Relaxed structures: I4/mmm WSi2(101) on C2/m CuAl(11-2)

4 cells of WSi2(101) on 1 of CuAl(11-2), with [010] along [1-10]; the film is strained by +1.3% and −1.6% in the plane and +0.4% along its normal. The learned potential PET-MAD placed the film on the substrate, for up to three pairs of terminations. DFT then relaxed up to 6 Å on each side of the interface, with the rest of the substrate held and the rest of the film rigid, and the same atoms of each slab alone.

The interface (25 Al, 25 Cu, 32 Si and 16 W atoms), relaxed in r2SCAN+rVV10:
98
Lattice="6.3022 0 0 0.0101 8.5358 0 0 0 38.4" pbc="T T F"
Cu 6.159 2.553 7.449
Cu 1.83 1.187 7.833
Al 1.92 3.657 7.989
Al 1.249 7.318 8.136
Al 3.72 8.312 8.193
Cu 3.179 5.827 8.278
Cu 3.994 2.217 8.543
Al 5.208 4.437 8.551
Al 6.101 0.803 9.1
Cu 5.325 6.84 9.129
Cu 1.034 5.375 9.614
Cu 3.105 4.062 10.194
Al 2.356 1.536 10.283
Al 3.083 6.561 10.611
Cu 4.448 0.136 10.759
Al 4.907 2.659 10.854
Cu 5.301 5.136 11.071
Al 0.378 7.273 11.161
Cu 0.333 1.229 11.634
Al 1.137 3.747 11.563
Cu 2.388 8.36 12.177
Al 3.638 4.455 12.728
Cu 4.421 6.973 12.701
Al 4.406 0.922 13.117
Cu 5.765 3.048 13.241
Al 6.196 5.558 13.404
Cu 0.324 8.068 13.567
Al 1.673 1.658 13.69
Cu 1.657 4.139 14.134
Al 2.443 6.642 14.111
Cu 3.678 2.772 14.671
Cu 5.728 1.337 15.175
Al 4.947 7.335 15.215
Al 5.679 3.843 15.667
Cu 0.763 5.934 15.818
Al 1.154 8.412 15.961
Cu 1.554 2.461 16.118
Al 2.959 4.529 16.303
Al 3.69 0.993 16.444
Cu 2.985 7.021 16.602
Cu 4.989 5.767 17.204
Al 6.245 1.56 17.715
Cu 0.68 4.318 17.79
Cu 2.081 0.214 18.2
Al 4.748 3.687 18.593
Cu 2.743 5.496 18.595
Al 0.551 6.865 18.584
Cu 4.149 1.418 18.784
Al 2.201 2.847 18.901
Al 4.23 7.469 19.028
Si 5.751 0.848 20.334
Si 0.98 5.003 20.286
Si 2.543 0.807 20.427
Si 4.166 5.12 20.464
W 4.167 2.628 21.32
W 2.564 6.873 21.264
W 5.751 6.886 21.284
W 1.002 2.598 21.352
Si 0.987 0.152 22.248
Si 4.159 0.159 22.235
Si 2.57 4.425 22.232
Si 5.748 4.425 22.253
Si 2.578 2 23.238
Si 1.008 6.269 23.224
Si 4.146 6.272 23.214
Si 5.708 1.994 23.251
W 0.999 3.823 24.239
W 4.147 3.829 24.25
W 2.583 8.09 24.238
W 5.725 8.083 24.238
Si 0.998 1.377 25.222
Si 4.145 1.38 25.226
Si 2.577 5.652 25.222
Si 5.727 5.651 25.222
Si 2.574 3.229 26.225
Si 5.725 3.229 26.225
Si 1.004 7.497 26.225
Si 4.155 7.497 26.225
W 2.572 0.783 27.189
W 5.723 0.783 27.189
W 1.001 5.051 27.189
W 4.152 5.051 27.189
Si 0.996 2.604 28.214
Si 4.147 2.604 28.214
Si 2.577 6.872 28.214
Si 5.728 6.872 28.214
Si 0.993 0.171 29.212
Si 4.144 0.171 29.212
Si 2.574 4.439 29.212
Si 5.725 4.439 29.212
W 2.57 1.986 30.107
W 5.721 1.986 30.107
W 1 6.254 30.107
W 4.151 6.254 30.107
Si 0.995 3.789 31.07
Si 4.146 3.789 31.07
Si 2.576 8.057 31.07
Si 5.727 8.057 31.07

The strained slab of I4/mmm WSi2(101) alone (32 Si and 16 W atoms), relaxed in r2SCAN+rVV10:
48
Lattice="6.3022 0 0 0.0101 8.5358 0 0 0 24" pbc="T T F"
Si 2.55 0.829 6.617
Si 5.7 0.829 6.617
Si 0.979 5.097 6.617
Si 4.13 5.097 6.617
W 0.976 2.619 7.605
W 4.127 2.62 7.605
W 2.557 6.887 7.605
W 5.708 6.887 7.605
Si 0.973 0.156 8.467
Si 4.124 0.156 8.467
Si 2.553 4.423 8.467
Si 5.704 4.423 8.467
Si 2.551 1.988 9.5
Si 5.702 1.988 9.5
Si 0.98 6.255 9.5
Si 4.131 6.255 9.5
W 0.977 3.823 10.523
W 4.128 3.823 10.523
W 2.557 8.091 10.523
W 5.709 8.091 10.523
Si 0.974 1.389 11.495
Si 4.125 1.389 11.495
Si 2.554 5.657 11.495
Si 5.706 5.657 11.495
Si 2.552 3.228 12.499
Si 5.703 3.228 12.499
Si 0.981 7.496 12.499
Si 4.133 7.496 12.499
W 2.549 0.782 13.463
W 5.7 0.782 13.463
W 0.979 5.05 13.463
W 4.13 5.05 13.463
Si 0.974 2.603 14.488
Si 4.125 2.603 14.488
Si 2.554 6.871 14.488
Si 5.705 6.871 14.488
Si 0.971 0.17 15.486
Si 4.122 0.17 15.486
Si 2.551 4.438 15.486
Si 5.702 4.438 15.486
W 2.548 1.985 16.381
W 5.699 1.985 16.381
W 0.977 6.253 16.381
W 4.128 6.253 16.381
Si 0.973 3.788 17.345
Si 4.124 3.788 17.345
Si 2.554 8.056 17.345
Si 5.705 8.056 17.345

The interface (25 Al, 25 Cu, 32 Si and 16 W atoms), relaxed in r2SCAN+rVV10:
98
Lattice="6.3022 0 0 0.0101 8.5358 0 0 0 38.4" pbc="T T F"
Al 3.729 8.333 7.531
Cu 3.199 5.82 7.645
Al 1.278 7.46 7.731
Al 1.531 3.224 7.939
Cu 3.858 2.219 8.037
Al 5.266 4.297 8.029
Al 6.042 1.057 8.339
Cu 5.325 6.798 8.504
Cu 1.033 5.372 8.995
Al 2.221 1.096 9.47
Cu 3.146 4.152 9.579
Al 3.09 6.616 9.97
Cu 4.483 0.145 10.112
Al 4.819 2.637 10.316
Cu 5.314 5.143 10.501
Al 0.372 7.294 10.537
Al 1.15 3.696 10.923
Cu 0.32 1.233 11.022
Cu 2.389 8.354 11.602
Al 3.626 4.461 12.134
Cu 4.427 6.976 12.091
Al 4.406 0.922 12.508
Cu 5.765 3.048 12.632
Al 6.196 5.558 12.794
Cu 0.324 8.068 12.957
Al 1.673 1.658 13.081
Cu 1.668 4.144 13.497
Al 2.45 6.661 13.47
Cu 3.688 2.759 14.049
Cu 5.737 1.356 14.586
Al 4.939 7.356 14.661
Al 5.701 3.824 15.01
Cu 0.779 5.966 15.131
Al 1.192 8.444 15.287
Cu 1.663 2.392 15.502
Al 2.967 4.547 15.688
Al 3.791 1.067 15.956
Cu 2.979 7.034 16.116
Cu 5.01 5.588 16.577
Cu 0.771 4.255 17.029
Al 6.189 1.85 17.141
Cu 2.002 0.583 17.459
Al 0.779 6.694 17.552
Al 2.461 2.971 18.147
Al 4.477 7.394 18.105
Cu 2.908 5.324 18.252
Cu 4.216 1.29 18.485
Al 5.152 3.95 18.643
Cu 0.041 0.051 18.903
Cu 2.374 7.6 19.249
Si 1.082 5.874 20.22
Si 2.589 1.622 20.256
Si 5.817 1.793 20.287
Si 4.204 5.903 20.257
W 4.269 8.424 21.116
W 2.648 4.145 21.224
W 5.811 4.175 21.237
W 1.089 8.443 21.33
Si 4.22 2.349 22.126
Si 2.66 6.612 22.134
Si 5.824 6.619 22.128
Si 1.078 2.349 22.166
Si 4.229 4.78 23.143
Si 2.676 0.515 23.157
Si 5.787 0.517 23.167
Si 1.101 4.784 23.155
W 4.239 7.224 24.147
W 2.668 2.954 24.162
W 5.801 2.957 24.157
W 1.09 7.224 24.169
Si 1.084 1.128 25.141
Si 4.234 1.125 25.148
Si 2.663 5.395 25.145
Si 5.813 5.393 25.139
Si 1.085 3.548 26.145
Si 4.236 3.548 26.145
Si 2.666 7.816 26.145
Si 5.817 7.816 26.145
W 2.658 1.726 27.108
W 5.809 1.726 27.108
W 1.088 5.994 27.108
W 4.239 5.994 27.108
Si 2.663 4.173 28.134
Si 5.814 4.173 28.134
Si 1.093 8.441 28.134
Si 4.244 8.441 28.134
Si 1.086 2.337 29.132
Si 4.237 2.337 29.132
Si 2.666 6.605 29.132
Si 5.817 6.605 29.132
W 2.66 0.522 30.027
W 5.811 0.522 30.027
W 1.089 4.79 30.027
W 4.24 4.79 30.027
Si 2.664 2.987 30.99
Si 5.815 2.987 30.99
Si 1.094 7.255 30.99
Si 4.245 7.255 30.99

The interface (25 Al, 25 Cu, 32 Si and 16 W atoms), relaxed in r2SCAN+rVV10:
98
Lattice="6.3022 0 0 0.0101 8.5358 0 0 0 38.4" pbc="T T F"
Cu 1.863 1.138 7.483
Al 1.257 7.365 7.818
Al 3.765 8.29 7.814
Al 1.709 3.488 7.862
Cu 3.208 5.741 7.919
Cu 3.946 2.247 8.194
Al 5.293 4.324 8.269
Al 6.083 1.038 8.614
Cu 5.335 6.806 8.757
Cu 1.04 5.389 9.229
Cu 3.118 4.082 9.864
Al 2.361 1.5 9.953
Al 3.103 6.582 10.222
Cu 4.489 0.141 10.36
Al 4.886 2.647 10.522
Cu 5.31 5.143 10.731
Al 0.384 7.286 10.781
Al 1.127 3.74 11.184
Cu 0.33 1.224 11.268
Cu 2.393 8.35 11.815
Cu 4.432 6.975 12.336
Al 3.638 4.455 12.365
Al 4.406 0.922 12.754
Cu 5.765 3.048 12.877
Al 6.196 5.558 13.04
Cu 0.324 8.068 13.203
Al 1.673 1.658 13.327
Cu 1.668 4.144 13.743
Al 2.45 6.661 13.716
Cu 3.697 2.755 14.287
Cu 5.734 1.342 14.845
Al 4.943 7.351 14.907
Al 5.686 3.838 15.25
Cu 0.771 5.981 15.362
Al 1.204 8.465 15.592
Cu 1.67 2.408 15.722
Al 3.003 4.555 15.9
Al 3.747 1.032 16.212
Cu 2.966 7.019 16.321
Cu 5.022 5.629 16.857
Cu 0.778 4.254 17.22
Al 6.262 1.779 17.34
Al 0.831 6.683 17.809
Cu 2.067 0.427 17.983
Al 2.488 2.942 18.261
Cu 2.898 5.304 18.446
Al 4.224 7.451 18.394
Cu 4.293 1.344 18.629
Al 5.127 3.882 18.785
Cu 6.263 8.466 19.067
Si 1.185 5.891 20.246
Si 2.708 1.626 20.362
Si 5.936 1.793 20.369
Si 4.338 5.889 20.355
W 4.377 8.423 21.2
W 2.755 4.133 21.261
W 5.925 4.168 21.317
W 1.22 8.427 21.33
Si 1.199 2.344 22.231
Si 4.339 2.347 22.199
Si 2.768 6.614 22.157
Si 5.945 6.61 22.195
Si 2.789 0.505 23.208
Si 5.917 0.505 23.187
Si 1.225 4.782 23.207
Si 4.342 4.776 23.199
W 2.785 2.949 24.214
W 5.925 2.95 24.213
W 1.215 7.218 24.209
W 4.358 7.218 24.197
Si 1.202 1.119 25.192
Si 4.357 1.117 25.193
Si 2.784 5.39 25.195
Si 5.933 5.388 25.189
Si 1.205 3.541 26.194
Si 4.356 3.541 26.194
Si 2.785 7.809 26.194
Si 5.936 7.809 26.194
W 2.778 1.719 27.157
W 5.929 1.719 27.157
W 1.207 5.987 27.157
W 4.359 5.987 27.157
Si 2.783 4.166 28.183
Si 5.934 4.166 28.183
Si 1.212 8.434 28.183
Si 4.363 8.434 28.183
Si 1.205 2.33 29.181
Si 4.356 2.33 29.181
Si 2.786 6.598 29.181
Si 5.937 6.598 29.181
W 2.779 0.516 30.076
W 5.931 0.516 30.076
W 1.209 4.783 30.076
W 4.36 4.783 30.076
Si 2.784 2.981 31.039
Si 5.935 2.981 31.039
Si 1.213 7.248 31.039
Si 4.364 7.248 31.039
